Relaxed structures: Al0.4375Ga0.5625N/Al0.6875Ga0.3125N on AlN(0001)

Each layer is strained to the substrate's lattice, and an alloy is one quasirandom cell.

A superlattice of the two layers (Al29Ga19N48), relaxed in r2SCAN:
96
Lattice="6.204 0 0 -3.102 5.3728 0 0 0 30.5928" pbc="T T T"
N 0.037 1.808 0.625
N 3.064 1.811 0.615
N 1.553 4.436 0.62
N -1.553 4.479 0.635
Al -0.001 3.584 1.236
Al 3.103 3.579 1.245
Al 1.555 0.895 1.251
Ga 4.649 0.895 1.255
N 1.589 0.913 3.146
N 3.102 3.541 3.14
N 0 3.585 3.122
N 4.617 0.913 3.207
Ga 0.008 1.794 3.811
Al 3.094 1.797 3.816
Ga -1.553 4.476 3.81
Ga 1.554 4.467 3.824
N 3.096 1.832 5.723
N 0.004 1.795 5.753
N -1.584 4.459 5.765
N 1.581 4.454 5.783
Ga 1.555 0.895 6.417
Ga 4.647 0.901 6.406
Ga -0.006 3.584 6.429
Al 3.106 3.577 6.4
N 3.142 3.601 8.296
N 1.52 0.876 8.378
N 4.687 0.918 8.362
N -0.034 3.564 8.389
Al 0.006 1.792 8.995
Ga 3.101 1.801 8.993
Al -1.556 4.476 8.991
Ga 1.562 4.473 8.99
N 0.035 1.808 10.891
N 3.07 1.815 10.941
N 1.558 4.44 10.945
N -1.556 4.478 10.902
Al 1.549 0.892 11.529
Al -0.007 3.58 11.517
Al 3.112 3.585 11.546
Ga 4.658 0.901 11.557
N 1.583 0.911 13.428
N 3.108 3.545 13.439
N -0.006 3.581 13.406
N 4.622 0.916 13.508
Ga 0.011 1.796 14.115
Al 3.09 1.796 14.099
Ga -1.55 4.478 14.113
Ga 1.55 4.465 14.107
N 3.06 1.813 16.001
N 0.035 1.813 16.068
N 1.547 4.434 16.062
N -1.551 4.477 16.08
Al 1.557 0.897 16.666
Ga 4.642 0.898 16.666
Al -0.003 3.584 16.679
Al 3.101 3.575 16.66
N 1.555 0.896 18.561
N 4.647 0.895 18.621
N 0 3.584 18.572
N 3.1 3.578 18.555
Al 0.006 1.792 19.169
Al 3.095 1.796 19.184
Al -1.556 4.477 19.167
Al 1.554 4.469 19.182
N 0.004 1.789 21.049
N 3.096 1.83 21.073
N -1.588 4.46 21.06
N 1.585 4.455 21.078
Ga 1.551 0.892 21.74
Ga 4.652 0.898 21.728
Ga -0.006 3.582 21.726
Al 3.106 3.581 21.723
N 3.141 3.562 23.621
N 1.551 0.892 23.703
N 4.654 0.934 23.687
N -0.036 3.562 23.679
Al 0.004 1.792 24.291
Al 3.099 1.799 24.279
Al -1.557 4.474 24.289
Ga 1.558 4.47 24.287
N 0.034 1.812 26.181
N 3.068 1.816 26.173
N 1.553 4.437 26.235
N -1.553 4.475 26.193
Al 1.552 0.894 26.803
Ga 4.652 0.904 26.825
Al -0.008 3.58 26.817
Al 3.11 3.58 26.82
N 1.551 0.893 28.701
N -0.005 3.581 28.713
N 3.107 3.581 28.712
N 4.653 0.897 28.776
Al 0.009 1.794 29.329
Al 3.092 1.795 29.325
Al -1.552 4.479 29.326
Al 1.552 4.467 29.323
